Relaxed crystal structures

FeSeCl8 (Cm), relaxed in r2SCAN+rVV10:
{"group": "Cm", "cell": {"a": 10.915, "b": 7.514, "c": 6.28, "beta": 92.77}, "sites": [["Fe", "2a", 0, 0, 0], ["Se", "2a", 0.3594, 0, 0.3904], ["Cl", "2a", 0.2073, 0, 0.0093], ["Cl", "2a", 0.5089, 0, 0.6368], ["Cl", "2a", 0.8037, 0, 0.0232], ["Cl", "2a", 0.9942, 0, 0.655], ["Cl", "4b", 0.0133, 0.2733, 0.1457], ["Cl", "4b", 0.2576, 0.2192, 0.5138]]}

Fe2Se2Cl15 (P-1), relaxed in r2SCAN+rVV10:
{"group": "P-1", "cell": {"a": 6.186, "b": 10.945, "c": 14.849, "alpha": 89.65, "beta": 89.57, "gamma": 88.34}, "sites": [["Fe", "2i", 0.2458, 0.0898, 0.3453], ["Fe", "2i", 0.2529, 0.4188, 0.6517], ["Se", "2i", 0.2538, 0.0871, 0.8234], ["Se", "2i", 0.2542, 0.4188, 0.1767], ["Cl", "2i", 0.0483, 0.9008, 0.0978], ["Cl", "2i", 0.0784, 0.9118, 0.717], ["Cl", "2i", 0.083, 0.255, 0.7037], ["Cl", "2i", 0.0855, 0.5871, 0.7034], ["Cl", "2i", 0.1011, 0.2733, 0.0997], ["Cl", "2i", 0.1047, 0.5722, 0.1013], ["Cl", "2i", 0.1797, 0.1143, 0.487], ["Cl", "2i", 0.1985, 0.7813, 0.5027], ["Cl", "2i", 0.2615, 0.4225, 0.5087], ["Cl", "2i", 0.4051, 0.9334, 0.899], ["Cl", "2i", 0.4102, 0.5869, 0.2964], ["Cl", "2i", 0.4212, 0.2318, 0.8947], ["Cl", "2i", 0.4215, 0.9187, 0.3097], ["Cl", "2i", 0.4292, 0.2482, 0.297], ["Cl", "2i", 0.4376, 0.5877, 0.8987]]}

FeCl3 (C2/m), relaxed in r2SCAN+rVV10:
{"group": "C2/m", "cell": {"a": 18.696, "b": 3.394, "c": 6.263, "beta": 110.65}, "sites": [["Fe", "4i", 0.1514, 0.5, 0.0422], ["Cl", "4i", 0.0848, 0.5, 0.2586], ["Cl", "4i", 0.244, 0, 0.2294], ["Cl", "4i", 0.0928, 0, 0.7749]]}

Fe3Cl8 (P2/m), relaxed in r2SCAN+rVV10:
{"group": "P2/m", "cell": {"a": 12.242, "b": 3.452, "c": 6.204, "beta": 109.16}, "sites": [["Fe", "1a", 0, 0, 0], ["Fe", "2n", 0.2747, 0.5, 0.989], ["Cl", "2n", 0.3673, 0.5, 0.7498], ["Cl", "2m", 0.3645, 0, 0.2412], ["Cl", "2m", 0.1287, 0, 0.7728], ["Cl", "2n", 0.1194, 0.5, 0.2343]]}

Fe5Cl14 (P-1), relaxed in r2SCAN+rVV10:
{"group": "P-1", "cell": {"a": 9.166, "b": 9.211, "c": 5.807, "alpha": 90.17, "beta": 90.58, "gamma": 60.03}, "sites": [["Fe", "1a", 0, 0, 0], ["Fe", "2i", 0.2634, 0.177, 0.9817], ["Fe", "2i", 0.5603, 0.3139, -0.0024], ["Cl", "2i", 0.1031, 0.369, 0.7397], ["Cl", "2i", 0.0583, 0.1808, 0.2263], ["Cl", "2i", 0.3427, 0.3248, 0.2306], ["Cl", "2i", 0.6162, 0.4749, 0.2535], ["Cl", "2i", 0.1942, 0.7702, 0.2254], ["Cl", "2i", 0.4757, 0.9069, 0.2217], ["Cl", "2i", 0.7654, 0.0475, 0.2375]]}

FeCl3 (Pnma), relaxed in r2SCAN+rVV10:
{"group": "Pnma", "cell": {"a": 9.693, "b": 3.386, "c": 11.46}, "sites": [["Fe", "4c", 0.0841, 0.25, 0.1551], ["Cl", "4c", 0.074, 0.25, 0.3419], ["Cl", "4c", 0.9161, 0.75, 0.1093], ["Cl", "4c", 0.248, 0.75, 0.1166]]}

FeCl3 (Cm), relaxed in r2SCAN+rVV10:
{"group": "Cm", "cell": {"a": 11.775, "b": 3.377, "c": 14.884, "beta": 107.73}, "sites": [["Fe", "2a", 0.859, 0.5, 0.0227], ["Fe", "2a", 0.9665, 0, 0.2993], ["Fe", "2a", 0.3164, 0, 0.6427], ["Cl", "2a", 0.7211, 0.5, 0.8912], ["Cl", "2a", 0.9898, 0, 0.0037], ["Cl", "2a", 0.7861, 0, 0.1076], ["Cl", "2a", 0.0444, 0.5, 0.2194], ["Cl", "2a", 0.8369, 0.5, 0.3211], ["Cl", "2a", 0.103, 0, 0.4332], ["Cl", "2a", 0.3814, 0.5, 0.5565], ["Cl", "2a", 0.1828, 0.5, 0.66], ["Cl", "2a", 0.4524, 0, 0.776]]}

FeCl3 (Cm), relaxed in r2SCAN+rVV10:
{"group": "Cm", "cell": {"a": 11.772, "b": 3.369, "c": 19.113, "beta": 95.96}, "sites": [["Fe", "2a", 0.8531, 0.5, 0.0169], ["Fe", "2a", 0.8903, 0, 0.2241], ["Fe", "2a", 0.1498, 0, 0.4789], ["Fe", "2a", 0.4099, 0, 0.7339], ["Cl", "2a", 0.749, 0.5, 0.9191], ["Cl", "2a", 0.9892, 0, 0.0034], ["Cl", "2a", 0.7592, 0, 0.0812], ["Cl", "2a", 0.9893, 0.5, 0.1649], ["Cl", "2a", 0.7549, 0.5, 0.2402], ["Cl", "2a", 0.9916, 0, 0.3244], ["Cl", "2a", 0.2374, 0.5, 0.415], ["Cl", "2a", 0.0123, 0.5, 0.4932], ["Cl", "2a", 0.2523, 0, 0.5783], ["Cl", "2a", 0.498, 0.5, 0.6702], ["Cl", "2a", 0.2716, 0.5, 0.7471], ["Cl", "2a", 0.5104, 0, 0.8338]]}

FeCl3 (Cm), relaxed in r2SCAN:
{"group": "Cm", "cell": {"a": 12.253, "b": 3.37, "c": 20.017, "beta": 95.07}, "sites": [["Fe", "2a", 0.8531, 0.5, 0.0169], ["Fe", "2a", 0.9067, 0, 0.2299], ["Fe", "2a", 0.1635, 0, 0.484], ["Fe", "2a", 0.4208, 0, 0.7381], ["Cl", "2a", 0.7547, 0.5, 0.9239], ["Cl", "2a", 0.9858, 0, 0.005], ["Cl", "2a", 0.7674, 0, 0.0804], ["Cl", "2a", 0.9965, 0.5, 0.17], ["Cl", "2a", 0.7741, 0.5, 0.2426], ["Cl", "2a", 1.0017, 0, 0.3251], ["Cl", "2a", 0.2464, 0.5, 0.4212], ["Cl", "2a", 0.0299, 0.5, 0.4964], ["Cl", "2a", 0.2602, 0, 0.5784], ["Cl", "2a", 0.5045, 0.5, 0.6757], ["Cl", "2a", 0.2866, 0.5, 0.7495], ["Cl", "2a", 0.5159, 0, 0.833]]}
